Relaxed structures from a DFT study of S substituting for Co at the coincidence interface of B20 CoSi(001) with two sheets of graphene

They can include metastable forms and reference structures, such as a clean host or a free molecule. Learned potentials proposed many of the starting structures, and made any amorphous part.

A periodic cell (C60Co47SSi48), relaxed in r2SCAN+rVV10 with the first 46 atoms held:
156
Lattice="8.7486 0 0 0 8.7486 0 1.9064 1.4703 21.3063" pbc="T T T"
C 3.593 1.201 15.536
C 2.238 1.596 15.544
C 1.842 2.95 15.548
C 3.99 8.596 15.549
C 5.925 1.786 15.564
C 4.571 2.179 15.555
C 8.259 2.369 15.584
C 6.903 2.764 15.576
C 9.238 3.348 15.565
C 4.177 3.535 15.566
C 2.821 3.928 15.556
C 6.508 4.119 15.555
C 5.155 4.514 15.559
C 8.843 4.702 15.559
C 7.488 5.097 15.554
C 2.426 5.284 15.564
C 9.821 5.679 15.573
C 4.761 5.868 15.554
C 3.407 6.262 15.568
C 7.092 6.451 15.572
C 5.738 6.847 15.556
C 9.427 7.034 15.595
C 8.072 7.43 15.605
C 3.01 7.617 15.573
C 1.655 8.012 15.579
C 5.343 8.201 15.555
C 7.677 8.786 15.586
C 6.32 9.18 15.57
C 10.008 9.366 15.568
C 8.655 9.762 15.577
Co 3.533 2.921 18.769
Co 7.903 2.899 18.754
Si 2.714 5.113 18.761
Si 7.092 5.099 18.757
Co 3.523 7.294 18.759
Co 7.903 7.28 18.751
Si 2.715 9.491 18.763
Si 7.088 9.472 18.757
Si 5.713 2.848 19.347
Si 10.085 2.848 19.347
Si 5.711 7.226 19.334
Si 10.083 7.224 19.342
Co 4.876 5.074 19.565
Co 9.248 5.068 19.566
Co 4.873 9.445 19.571
Co 9.249 9.444 19.57
Co 3.856 0.492 0.41
Co 8.23 0.492 0.407
Si 2.977 2.719 0.358
Si 7.351 2.718 0.359
Co 3.856 4.866 0.409
Co 8.23 4.866 0.408
Si 2.977 7.09 0.359
Si 7.351 7.089 0.358
Co 1.656 1.403 1.692
Co 6.026 1.401 1.691
Si 0.791 3.549 1.739
Si 5.162 3.546 1.739
Co 1.656 5.776 1.694
Co 6.028 5.774 1.692
Si 0.789 7.921 1.738
Si 5.161 7.919 1.736
Si 3.796 1.361 2.545
Si 8.171 1.362 2.535
Si 3.797 5.731 2.546
Si 8.171 5.733 2.542
Co 2.93 3.593 2.595
Co 7.301 3.592 2.59
Co 2.928 7.966 2.592
Co 7.3 7.965 2.584
Si 1.612 0.54 3.911
Si 5.977 0.539 3.909
Co 0.742 2.682 3.87
Co 5.113 2.681 3.878
Si 1.614 4.913 3.918
Si 5.983 4.913 3.919
Co 0.74 7.053 3.87
Co 5.114 7.051 3.867
Co 8.214 0.489 4.731
Si 2.973 2.729 4.732
Si 7.347 2.728 4.716
Si 2.975 7.096 4.722
Si 7.347 7.099 4.713
Co 3.839 0.5 4.768
Co 3.848 4.87 4.784
Co 8.217 4.87 4.759
Co 1.657 1.402 6.048
Co 6.028 1.403 6.051
Si 0.79 3.562 6.12
Si 5.161 3.558 6.12
Co 1.671 5.78 6.052
Co 6.041 5.792 6.061
Si 0.781 7.944 6.117
Si 5.156 7.924 6.094
Si 8.173 1.367 6.822
Si 3.785 1.352 6.917
Co 2.917 3.574 6.945
Co 7.312 3.588 6.918
Si 3.802 5.732 6.938
Si 8.197 5.748 6.867
Co 2.942 7.934 6.911
Co 7.297 8.003 6.924
Co 9.443 2.598 8.231
Co 5.142 2.68 8.236
Co 0.771 7.076 8.207
Co 5.162 7.092 8.247
Si 5.959 9.286 8.343
Si 5.97 4.945 8.405
Si 1.622 9.233 8.369
Si 1.642 4.902 8.454
Co 3.805 4.843 9.034
Co 8.228 4.892 8.958
Si 7.355 6.942 8.961
Co 3.782 9.23 9.021
Si 2.977 2.643 9.05
Si 7.188 2.964 9.118
Si 2.983 7.029 9.051
S 8.289 1.259 9.723
C 3.741 4.773 12.228
C 3.554 1.086 12.315
C 3.158 2.441 12.31
C 1.803 2.836 12.346
C 5.491 3.023 12.333
C 4.138 3.417 12.275
C 6.469 4.003 12.346
C 1.408 4.191 12.309
C 8.803 4.586 12.337
C 2.384 5.169 12.256
C 6.075 5.357 12.297
C 4.722 5.753 12.251
C 8.407 5.941 12.331
C 7.053 6.335 12.329
C 1.99 6.524 12.291
C 9.385 6.92 12.341
C 4.326 7.107 12.281
C 2.97 7.502 12.298
C 5.304 8.085 12.321
C 2.574 8.857 12.338
C 4.91 9.439 12.325
C 5.888 1.669 12.385
C 9.575 1.86 12.443
C 7.824 3.607 12.404
C 6.658 7.691 12.354
C 8.991 8.273 12.413
C 7.636 8.668 12.44
C 1.221 9.252 12.413
C 7.239 1.275 12.479
C 8.219 2.256 12.488
Co 7.017 4.158 20.849
Co 2.642 8.536 20.849
Co 7.016 8.53 20.848
Si 3.524 2.021 20.858
Si 7.896 2.016 20.854
Co 2.642 4.164 20.85
Si 3.525 6.396 20.854
Si 7.897 6.391 20.852

A periodic cell (C60Co47SSi48), relaxed in r2SCAN+rVV10 with the first 46 atoms held:
156
Lattice="8.7486 0 0 0 8.7486 0 1.9064 1.4703 21.3063" pbc="T T T"
C 3.593 1.201 15.536
C 2.238 1.596 15.544
C 1.842 2.95 15.548
C 3.99 8.596 15.549
C 5.925 1.786 15.564
C 4.571 2.179 15.555
C 8.259 2.369 15.584
C 6.903 2.764 15.576
C 9.238 3.348 15.565
C 4.177 3.535 15.566
C 2.821 3.928 15.556
C 6.508 4.119 15.555
C 5.155 4.514 15.559
C 8.843 4.702 15.559
C 7.488 5.097 15.554
C 2.426 5.284 15.564
C 9.821 5.679 15.573
C 4.761 5.868 15.554
C 3.407 6.262 15.568
C 7.092 6.451 15.572
C 5.738 6.847 15.556
C 9.427 7.034 15.595
C 8.072 7.43 15.605
C 3.01 7.617 15.573
C 1.655 8.012 15.579
C 5.343 8.201 15.555
C 7.677 8.786 15.586
C 6.32 9.18 15.57
C 10.008 9.366 15.568
C 8.655 9.762 15.577
Co 3.533 2.921 18.769
Co 7.903 2.899 18.754
Si 2.714 5.113 18.761
Si 7.092 5.099 18.757
Co 3.523 7.294 18.759
Co 7.903 7.28 18.751
Si 2.715 9.491 18.763
Si 7.088 9.472 18.757
Si 5.713 2.848 19.347
Si 10.085 2.848 19.347
Si 5.711 7.226 19.334
Si 10.083 7.224 19.342
Co 4.876 5.074 19.565
Co 9.248 5.068 19.566
Co 4.873 9.445 19.571
Co 9.249 9.444 19.57
Co 3.857 0.487 0.408
Co 8.23 0.487 0.41
Si 2.977 2.713 0.355
Si 7.351 2.713 0.358
Co 3.858 4.862 0.404
Co 8.23 4.862 0.408
Si 2.977 7.087 0.357
Si 7.352 7.087 0.359
Co 1.655 1.397 1.693
Co 6.032 1.395 1.692
Si 0.788 3.542 1.735
Si 5.164 3.54 1.734
Co 1.652 5.772 1.69
Co 6.031 5.77 1.689
Si 0.789 7.916 1.739
Si 5.165 7.916 1.737
Si 8.172 1.35 2.545
Si 3.798 1.352 2.54
Si 3.798 5.729 2.532
Si 8.171 5.728 2.544
Co 2.927 3.584 2.582
Co 7.303 3.584 2.59
Co 2.928 7.959 2.588
Co 7.305 7.959 2.593
Si 1.61 0.53 3.917
Si 5.989 0.529 3.916
Co 0.741 2.669 3.865
Co 5.117 2.67 3.867
Si 1.605 4.904 3.907
Si 5.988 4.905 3.908
Co 0.741 7.046 3.876
Co 5.117 7.047 3.867
Si 2.975 2.714 4.709
Si 7.351 2.711 4.718
Co 3.842 4.854 4.728
Si 2.974 7.091 4.714
Si 7.349 7.092 4.729
Co 3.845 0.484 4.756
Co 8.224 0.484 4.779
Co 8.216 4.863 4.765
Co 6.047 1.391 6.048
Co 6.034 5.764 6.045
Co 1.669 1.406 6.057
Si 0.785 3.538 6.092
Si 5.158 3.557 6.111
Co 1.656 5.765 6.051
Si 0.788 7.92 6.119
Si 5.165 7.922 6.118
Si 3.8 5.727 6.819
Si 8.178 1.343 6.929
Si 3.825 1.359 6.863
Co 7.318 3.545 6.904
Co 2.926 3.614 6.918
Si 8.163 5.71 6.915
Co 7.292 7.928 6.942
Co 2.94 7.951 6.917
Co 0.793 2.704 8.243
Co 5.15 2.685 8.2
Co 0.77 7.04 8.234
Co 5.063 6.951 8.232
Si 1.6 4.9 8.348
Si 6.003 4.843 8.364
Si 1.599 9.306 8.398
Si 6.014 9.258 8.446
Si 2.986 2.557 8.957
Si 7.363 2.632 9.038
Co 8.165 4.83 9.019
Si 7.35 6.99 9.046
Co 8.18 9.194 9.011
Co 3.854 9.256 8.96
Si 2.812 7.331 9.122
S 3.885 5.606 9.714
C 3.519 1.225 12.317
C 7.206 1.413 12.277
C 5.851 1.808 12.298
C 9.54 1.996 12.281
C 8.186 2.391 12.286
C 3.124 2.58 12.342
C 1.769 2.974 12.321
C 7.789 3.746 12.304
C 1.376 4.329 12.346
C 8.769 4.725 12.311
C 8.373 6.079 12.325
C 9.352 7.056 12.329
C 6.622 7.827 12.322
C 5.267 8.221 12.348
C 8.957 8.411 12.281
C 7.601 8.806 12.269
C 2.541 8.994 12.33
C 1.187 9.39 12.288
C 4.873 9.576 12.304
C 5.456 3.162 12.36
C 4.102 3.558 12.413
C 6.434 4.141 12.366
C 2.352 5.305 12.437
C 6.039 5.495 12.42
C 7.017 6.473 12.352
C 1.957 6.661 12.399
C 4.292 7.245 12.445
C 2.937 7.64 12.405
C 3.707 4.909 12.499
C 4.687 5.89 12.499
Co 2.642 4.161 20.849
Co 7.019 4.156 20.847
Co 2.641 8.534 20.849
Co 7.018 8.529 20.847
Si 3.523 2.018 20.858
Si 7.897 2.014 20.854
Si 3.524 6.394 20.853
Si 7.898 6.389 20.85

A slab (C60Co47SSi48, net moment 0.6 μB), relaxed in r2SCAN+rVV10 with the first 46 atoms held:
156
Lattice="8.7486 0 0 0 8.7486 0 0 0 31.25" pbc="T T F"
C 6.32 0.431 9.846
C 1.259 0.617 9.844
C 3.593 1.201 9.812
C 2.238 1.596 9.82
C 5.925 1.786 9.84
C 4.571 2.179 9.831
C 1.842 2.95 9.824
C 0.489 3.348 9.842
C 4.177 3.535 9.842
C 2.821 3.928 9.833
C 6.508 4.119 9.832
C 5.155 4.514 9.836
C 0.094 4.702 9.836
C 7.488 5.097 9.831
C 2.426 5.284 9.84
C 1.072 5.679 9.85
C 4.761 5.868 9.831
C 3.407 6.262 9.844
C 7.092 6.451 9.848
C 5.738 6.847 9.833
C 3.01 7.617 9.849
C 5.343 8.201 9.832
C 3.99 8.596 9.825
C 7.677 0.037 9.863
C 8.655 1.013 9.854
C 8.259 2.369 9.861
C 6.903 2.764 9.853
C 0.678 7.034 9.872
C 8.072 7.43 9.881
C 1.655 8.012 9.856
Si 2.715 0.742 13.039
Si 7.088 0.723 13.034
Co 3.533 2.921 13.045
Co 7.903 2.899 13.03
Si 2.714 5.113 13.038
Si 7.092 5.099 13.033
Co 3.523 7.294 13.036
Co 7.903 7.28 13.028
Si 1.336 2.848 13.624
Si 5.713 2.848 13.624
Si 1.334 7.224 13.619
Si 5.711 7.226 13.61
Co 0.5 0.695 13.847
Co 4.873 0.696 13.848
Co 0.499 5.068 13.842
Co 4.876 5.074 13.842
C 2.675 0.142 6.485
C 1.32 0.538 6.488
C 5.008 0.726 6.484
C 3.653 1.121 6.482
C 7.34 1.309 6.489
C 5.986 1.704 6.486
C 0.925 1.892 6.487
C 8.319 2.287 6.489
C 3.258 2.475 6.482
C 1.903 2.87 6.484
C 5.591 3.059 6.484
C 4.236 3.454 6.483
C 7.924 3.642 6.488
C 6.569 4.037 6.487
C 1.508 4.225 6.485
C 0.154 4.62 6.488
C 3.841 4.808 6.484
C 2.487 5.203 6.485
C 6.174 5.391 6.486
C 4.819 5.787 6.485
C 8.507 5.975 6.49
C 7.152 6.37 6.489
C 2.091 6.558 6.488
C 0.737 6.953 6.491
C 4.424 7.141 6.485
C 3.07 7.536 6.486
C 6.757 7.724 6.489
C 5.403 8.12 6.486
C 0.342 8.308 6.491
C 7.736 8.703 6.491
Co 7.006 4.149 15.148
Co 7.005 8.523 15.149
Si 3.519 2.003 15.16
Si 7.893 1.998 15.157
Co 2.631 4.155 15.151
Si 3.52 6.379 15.157
Si 7.893 6.375 15.154
Co 2.63 8.528 15.151
Co 1.384 1.938 16.027
Co 5.76 1.937 16.026
Si 0.498 4.177 15.964
Si 4.872 4.178 15.963
Co 1.384 6.312 16.026
Co 5.76 6.312 16.026
Si 0.498 8.551 15.965
Si 4.872 8.551 15.964
Co 3.565 2.86 17.311
Co 7.939 2.858 17.309
Co 3.565 7.235 17.311
Co 7.939 7.235 17.309
Si 2.697 0.629 17.366
Si 7.07 0.628 17.366
Si 2.697 5.004 17.365
Si 7.071 5.003 17.363
Co 0.459 0.676 18.222
Co 4.835 0.678 18.221
Si 1.329 2.814 18.172
Si 5.704 2.815 18.172
Co 0.458 5.051 18.218
Co 4.835 5.051 18.222
Si 1.33 7.189 18.172
Si 5.706 7.192 18.171
Si 3.516 1.996 19.548
Co 2.652 4.134 19.499
Co 7.024 4.131 19.496
Si 3.517 6.368 19.549
Si 7.894 6.373 19.546
Co 2.648 8.508 19.502
Co 7.017 8.513 19.511
Si 7.887 1.991 19.552
Si 0.51 4.173 20.349
Co 1.373 1.947 20.412
Co 5.746 1.949 20.422
Si 4.89 4.177 20.361
Co 1.372 6.318 20.415
Co 5.756 6.328 20.407
Si 0.509 8.557 20.358
Si 4.881 8.563 20.361
Si 2.684 0.627 21.741
Co 3.567 2.861 21.7
Co 7.948 2.865 21.694
Si 2.694 5 21.749
Si 7.075 5.01 21.736
Co 3.583 7.248 21.689
Co 7.957 7.257 21.695
Si 7.057 0.648 21.787
Si 5.726 7.196 22.534
Co 0.454 0.639 22.601
Co 4.827 0.698 22.64
Si 1.315 2.808 22.572
Si 5.692 2.8 22.597
Co 0.459 5.014 22.567
Co 4.835 5.06 22.56
Si 1.332 7.163 22.567
Co 7.021 4.086 23.837
Co 2.705 4.095 23.896
Co 2.642 8.487 23.87
Co 7.068 8.48 23.92
Si 3.473 1.973 23.978
Si 7.874 1.973 24.06
Si 3.547 6.306 24.073
Si 7.974 6.285 24.096
Co 5.8 6.314 24.631
Si 4.729 8.395 24.613
Co 1.313 1.905 24.709
Si 4.933 4.229 24.733
Co 1.372 6.265 24.711
Si 0.517 4.108 24.754
Si 0.531 8.457 24.767
S 6.202 8.027 26.047

A slab (C60Co47SSi48, net moment 1.6 μB), relaxed in r2SCAN+rVV10 with the first 46 atoms held:
156
Lattice="8.7486 0 0 0 8.7486 0 0 0 31.25" pbc="T T F"
C 6.32 0.431 9.846
C 1.259 0.617 9.844
C 3.593 1.201 9.812
C 2.238 1.596 9.82
C 5.925 1.786 9.84
C 4.571 2.179 9.831
C 1.842 2.95 9.824
C 0.489 3.348 9.842
C 4.177 3.535 9.842
C 2.821 3.928 9.833
C 6.508 4.119 9.832
C 5.155 4.514 9.836
C 0.094 4.702 9.836
C 7.488 5.097 9.831
C 2.426 5.284 9.84
C 1.072 5.679 9.85
C 4.761 5.868 9.831
C 3.407 6.262 9.844
C 7.092 6.451 9.848
C 5.738 6.847 9.833
C 3.01 7.617 9.849
C 5.343 8.201 9.832
C 3.99 8.596 9.825
C 7.677 0.037 9.863
C 8.655 1.013 9.854
C 8.259 2.369 9.861
C 6.903 2.764 9.853
C 0.678 7.034 9.872
C 8.072 7.43 9.881
C 1.655 8.012 9.856
Si 2.715 0.742 13.039
Si 7.088 0.723 13.034
Co 3.533 2.921 13.045
Co 7.903 2.899 13.03
Si 2.714 5.113 13.038
Si 7.092 5.099 13.033
Co 3.523 7.294 13.036
Co 7.903 7.28 13.028
Si 1.336 2.848 13.624
Si 5.713 2.848 13.624
Si 1.334 7.224 13.619
Si 5.711 7.226 13.61
Co 0.5 0.695 13.847
Co 4.873 0.696 13.848
Co 0.499 5.068 13.842
Co 4.876 5.074 13.842
C 7.616 0.023 6.489
C 2.555 0.211 6.483
C 1.2 0.606 6.486
C 4.888 0.794 6.481
C 3.533 1.189 6.48
C 7.221 1.377 6.487
C 5.866 1.772 6.483
C 0.805 1.96 6.485
C 8.199 2.356 6.487
C 3.138 2.544 6.48
C 1.783 2.939 6.482
C 5.471 3.127 6.482
C 4.116 3.522 6.481
C 7.804 3.71 6.486
C 6.449 4.105 6.484
C 1.388 4.293 6.483
C 0.034 4.688 6.486
C 3.721 4.877 6.482
C 2.367 5.272 6.484
C 6.054 5.46 6.484
C 4.7 5.855 6.483
C 8.387 6.043 6.488
C 7.033 6.438 6.487
C 1.971 6.626 6.487
C 0.617 7.021 6.489
C 4.304 7.21 6.483
C 2.95 7.605 6.485
C 6.637 7.793 6.487
C 5.283 8.188 6.483
C 0.222 8.376 6.489
Co 7.006 4.149 15.148
Co 7.005 8.523 15.149
Si 3.52 2.004 15.16
Si 7.894 1.999 15.158
Co 2.631 4.155 15.151
Si 3.52 6.378 15.156
Si 7.894 6.374 15.154
Co 2.63 8.527 15.15
Co 1.384 1.938 16.027
Co 5.76 1.937 16.028
Si 0.498 4.178 15.965
Si 4.873 4.178 15.964
Co 1.384 6.311 16.025
Co 5.76 6.31 16.026
Si 0.498 8.55 15.965
Si 4.873 8.55 15.964
Co 3.567 2.861 17.311
Co 7.941 2.859 17.311
Co 3.567 7.231 17.309
Co 7.939 7.231 17.309
Si 2.699 0.63 17.362
Si 7.072 0.628 17.365
Si 2.697 5.003 17.367
Si 7.071 5.002 17.366
Co 0.462 0.677 18.221
Co 4.834 0.678 18.219
Si 1.332 2.817 18.172
Si 5.705 2.815 18.175
Co 0.461 5.052 18.223
Co 4.835 5.052 18.224
Si 1.33 7.187 18.17
Si 5.704 7.188 18.172
Si 3.522 1.997 19.547
Co 2.643 4.136 19.509
Co 7.02 4.131 19.504
Si 7.888 6.367 19.549
Co 2.646 8.506 19.493
Co 7.019 8.508 19.497
Si 7.893 1.992 19.553
Si 3.514 6.366 19.552
Co 1.382 1.948 20.404
Co 5.751 1.949 20.424
Si 0.508 4.184 20.362
Si 4.885 4.188 20.368
Co 1.373 6.323 20.42
Co 5.749 6.316 20.422
Si 0.514 8.55 20.355
Si 4.886 8.554 20.355
Si 2.699 0.633 21.747
Co 3.595 2.88 21.687
Co 7.955 2.873 21.7
Co 3.58 7.249 21.679
Co 7.938 7.246 21.686
Si 7.06 0.63 21.76
Si 2.694 5.03 21.785
Si 7.059 4.999 21.756
Co 0.447 0.668 22.549
Si 1.343 2.813 22.53
Co 4.833 0.655 22.575
Si 5.719 2.814 22.584
Co 4.815 5.039 22.619
Co 0.454 5.06 22.605
Si 1.318 7.157 22.602
Si 5.686 7.184 22.582
Co 2.724 4.049 23.846
Co 2.649 8.443 23.837
Co 7.1 4.127 23.895
Co 7.077 8.459 23.894
Si 7.872 6.34 23.978
Si 3.603 1.917 24.12
Si 7.954 1.942 24.135
Si 3.444 6.342 24.296
Co 1.41 1.906 24.638
Co 5.772 1.893 24.716
Si 0.557 4.051 24.675
Co 5.681 6.279 24.713
Si 0.559 8.561 24.715
Si 4.964 4.079 24.757
Si 4.885 8.491 24.755
S 2.182 5.103 25.822

A slab (C60Co48Si48, net moment 0.6 μB), relaxed in r2SCAN+rVV10 with the first 46 atoms held:
156
Lattice="8.7486 0 0 0 8.7486 0 0 0 31.25" pbc="T T F"
C 6.32 0.431 9.846
C 1.259 0.617 9.844
C 3.593 1.201 9.812
C 2.238 1.596 9.82
C 5.925 1.786 9.84
C 4.571 2.179 9.831
C 1.842 2.95 9.824
C 0.489 3.348 9.842
C 4.177 3.535 9.842
C 2.821 3.928 9.833
C 6.508 4.119 9.832
C 5.155 4.514 9.836
C 0.094 4.702 9.836
C 7.488 5.097 9.831
C 2.426 5.284 9.84
C 1.072 5.679 9.85
C 4.761 5.868 9.831
C 3.407 6.262 9.844
C 7.092 6.451 9.848
C 5.738 6.847 9.833
C 3.01 7.617 9.849
C 5.343 8.201 9.832
C 3.99 8.596 9.825
C 7.677 0.037 9.863
C 8.655 1.013 9.854
C 8.259 2.369 9.861
C 6.903 2.764 9.853
C 0.678 7.034 9.872
C 8.072 7.43 9.881
C 1.655 8.012 9.856
Si 2.715 0.742 13.039
Si 7.088 0.723 13.034
Co 3.533 2.921 13.045
Co 7.903 2.899 13.03
Si 2.714 5.113 13.038
Si 7.092 5.099 13.033
Co 3.523 7.294 13.036
Co 7.903 7.28 13.028
Si 1.336 2.848 13.624
Si 5.713 2.848 13.624
Si 1.334 7.224 13.619
Si 5.711 7.226 13.61
Co 0.5 0.695 13.847
Co 4.873 0.696 13.848
Co 0.499 5.068 13.842
Co 4.876 5.074 13.842
C 2.594 0.157 6.483
C 1.239 0.552 6.486
C 4.927 0.74 6.481
C 3.572 1.135 6.48
C 7.26 1.323 6.486
C 5.905 1.719 6.483
C 0.844 1.907 6.484
C 8.238 2.302 6.486
C 3.177 2.49 6.479
C 1.823 2.885 6.481
C 5.51 3.073 6.482
C 4.155 3.468 6.48
C 7.843 3.656 6.485
C 6.489 4.052 6.484
C 1.427 4.24 6.483
C 0.073 4.635 6.485
C 3.76 4.823 6.481
C 2.406 5.218 6.483
C 6.093 5.406 6.484
C 4.739 5.801 6.483
C 8.426 5.989 6.487
C 7.072 6.385 6.486
C 2.011 6.573 6.486
C 0.656 6.968 6.489
C 4.344 7.156 6.483
C 2.989 7.551 6.484
C 6.677 7.739 6.486
C 5.322 8.134 6.483
C 0.261 8.322 6.489
C 7.655 8.718 6.488
Co 7.006 4.149 15.148
Co 7.005 8.523 15.149
Si 3.519 2.003 15.16
Si 7.894 1.999 15.158
Co 2.63 4.155 15.151
Si 3.52 6.378 15.156
Si 7.893 6.375 15.154
Co 2.63 8.527 15.15
Co 1.384 1.938 16.028
Co 5.76 1.937 16.027
Si 0.498 4.178 15.965
Si 4.873 4.179 15.964
Co 1.384 6.312 16.025
Co 5.76 6.311 16.026
Si 0.498 8.55 15.965
Si 4.873 8.55 15.964
Co 3.568 2.861 17.309
Co 7.94 2.86 17.309
Co 3.567 7.232 17.31
Co 7.939 7.231 17.309
Si 2.697 0.629 17.363
Si 7.072 0.628 17.365
Si 2.697 5.004 17.365
Si 7.072 5.003 17.366
Co 0.459 0.676 18.221
Co 4.836 0.676 18.219
Si 1.329 2.816 18.171
Si 5.707 2.815 18.174
Co 0.459 5.053 18.223
Co 4.836 5.053 18.223
Si 1.329 7.188 18.172
Si 5.706 7.188 18.174
Si 3.52 1.994 19.539
Co 2.641 4.138 19.501
Co 7.023 4.134 19.504
Co 2.647 8.505 19.496
Co 7.02 8.507 19.5
Si 7.892 1.995 19.553
Si 3.516 6.37 19.551
Si 7.886 6.368 19.554
Co 5.758 1.945 20.424
Co 1.375 1.951 20.404
Si 0.506 4.188 20.367
Si 4.895 4.19 20.363
Co 1.367 6.327 20.422
Co 5.751 6.318 20.43
Si 0.511 8.553 20.361
Si 4.888 8.554 20.358
Si 2.701 0.644 21.735
Co 3.608 2.872 21.655
Co 7.948 2.883 21.701
Si 2.7 5.023 21.736
Co 3.579 7.244 21.693
Co 7.938 7.242 21.699
Si 7.065 0.635 21.772
Si 7.063 5.002 21.778
Si 1.307 2.812 22.542
Co 0.445 0.678 22.559
Co 4.841 0.652 22.567
Si 5.713 2.819 22.595
Co 4.832 5.038 22.624
Co 0.454 5.07 22.633
Si 1.304 7.18 22.6
Si 5.699 7.187 22.593
Co 2.704 4.033 23.739
Co 2.648 8.482 23.823
Co 7.069 4.125 23.914
Co 7.098 8.456 23.908
Si 7.869 6.314 24.026
Si 3.618 1.942 24.096
Si 3.492 6.391 24.07
Si 7.985 2 24.177
Co 1.447 1.934 24.663
Co 5.779 1.898 24.701
Si 0.566 8.603 24.743
Si 0.659 4.13 24.816
Si 4.884 4.072 24.836
Co 5.671 6.293 24.767
Si 4.896 8.515 24.757
Co 2.794 5.03 25.76
